Relaxed crystal structures

NaGe2Br5 (C2), relaxed in r2SCAN+rVV10:
{"group": "C2", "cell": {"a": 13.075, "b": 5.745, "c": 9.274, "beta": 136.56}, "sites": [["Ge", "4c", 0.1956, 0.045, 0.7779], ["Na", "2a", 0, 0.0272, 0], ["Br", "2a", 0, 0.5259, 0], ["Br", "4c", 0.0915, 0.0315, 0.4089], ["Br", "4c", 0.1991, 0.4888, 0.7945]]}

Sb2Br5Cl (P1), relaxed in r2SCAN+rVV10:
{"group": "P1", "cell": {"a": 5.819, "b": 5.855, "c": 8.733, "alpha": 87.19, "beta": 104.39, "gamma": 86.03}, "sites": [["Sb", "1a", 0.156, 0.046, 0.215], ["Sb", "1a", 0.8438, 0.4937, 0.7493], ["Cl", "1a", 0.2926, 0.0505, 0.4914], ["Br", "1a", 0.5536, 0.0097, 0.1451], ["Br", "1a", 0.0792, 0.4845, 0.1543], ["Br", "1a", 0.4356, 0.5334, 0.8051], ["Br", "1a", 0.92, 0.0533, 0.8041], ["Br", "1a", 0.7188, 0.5016, 0.4539]]}

CsGe2Br5 (P1), relaxed in r2SCAN+rVV10:
{"group": "P1", "cell": {"a": 5.754, "b": 5.758, "c": 8.818, "alpha": 111.9, "beta": 91.78, "gamma": 89.37}, "sites": [["Cs", "1a", 0.52, 0.52, 0], ["Ge", "1a", 0.0624, 0.1771, 0.3177], ["Ge", "1a", 0.0511, 0.8715, 0.6641], ["Br", "1a", -0.0154, 0.0133, 0.0038], ["Br", "1a", 0.4875, 0.1849, 0.3119], ["Br", "1a", 0.032, 0.7255, 0.3129], ["Br", "1a", 0.4756, 0.8567, 0.6877], ["Br", "1a", 0.0179, 0.324, 0.6997]]}

CsGe2Br5 (P1), relaxed in HSEsol:
{"group": "P1", "cell": {"a": 5.795, "b": 5.791, "c": 8.851, "alpha": 112.07, "beta": 93.18, "gamma": 89.33}, "sites": [["Cs", "1a", 0.52, 0.52, 0], ["Ge", "1a", 0.0607, 0.1757, 0.314], ["Ge", "1a", 0.0366, 0.8742, 0.6634], ["Br", "1a", -0.0345, 0.0066, 0.0079], ["Br", "1a", 0.4794, 0.1803, 0.3004], ["Br", "1a", 0.0392, 0.7341, 0.3213], ["Br", "1a", 0.4546, 0.8618, 0.7005], ["Br", "1a", 0.0131, 0.3209, 0.7044]]}

Na2SbBr5 (P-1), relaxed in r2SCAN+rVV10:
{"group": "P-1", "cell": {"a": 5.834, "b": 5.841, "c": 14.681, "alpha": 87.87, "beta": 99.25, "gamma": 89.65}, "sites": [["Sb", "2i", 0.1809, 0.762, 0.3373], ["Na", "2i", 0.5381, 0.7404, 0.098], ["Na", "2i", 0.0415, 0.2397, 0.099], ["Br", "2i", 0.6041, 0.7319, 0.3082], ["Br", "2i", 0.1364, 0.1996, 0.3083], ["Br", "2i", 0.2674, 0.7623, 0.5099], ["Br", "2i", 0.0424, 0.7388, 0.1082], ["Br", "2i", 0.5422, 0.2405, 0.1012]]}

LiGe2Br5 (C2/m), relaxed in r2SCAN+rVV10:
{"group": "C2/m", "cell": {"a": 20.331, "b": 3.915, "c": 5.69, "beta": 101.63}, "sites": [["Li", "2a", 0, 0, 0], ["Ge", "4i", 0.6177, 0, 0.6308], ["Br", "2c", 0, 0, 0.5], ["Br", "4i", 0.595, 0, 0.0557], ["Br", "4i", 0.2059, 0, 0.72]]}

AgGe2Br5 (C2/m), relaxed in r2SCAN+rVV10:
{"group": "C2/m", "cell": {"a": 20.609, "b": 3.949, "c": 5.78, "beta": 103.43}, "sites": [["Ag", "2a", 0, 0, 0], ["Ge", "4i", 0.6177, 0, 0.6325], ["Br", "2c", 0, 0, 0.5], ["Br", "4i", 0.6029, 0, 0.0584], ["Br", "4i", 0.2049, 0, 0.7128]]}

LiGe2Br5 (Imm2), relaxed in r2SCAN+rVV10:
{"group": "Imm2", "cell": {"a": 3.913, "b": 19.913, "c": 5.695}, "sites": [["Li", "2a", 0, 0, 0], ["Ge", "4d", 0, 0.6177, 0.0461], ["Br", "2a", 0, 0, 0.4946], ["Br", "4d", 0, 0.5951, 0.4868], ["Br", "4d", 0, 0.2059, 0.5707]]}

LiGe2Br5 (Cm), relaxed in r2SCAN+rVV10:
{"group": "Cm", "cell": {"a": 13.494, "b": 4.05, "c": 9.932, "beta": 121.22}, "sites": [["Li", "2a", 0.8, 0, 0.452], ["Ge", "2a", 0.4304, 0, 0.1406], ["Ge", "2a", 0.5917, 0, 0.8744], ["Br", "2a", 0.0162, 0, 0.0268], ["Br", "2a", 0.5981, 0, 0.4097], ["Br", "2a", 0.3889, 0, 0.6203], ["Br", "2a", 0.8163, 0, 0.2093], ["Br", "2a", 0.1737, 0, 0.7832]]}
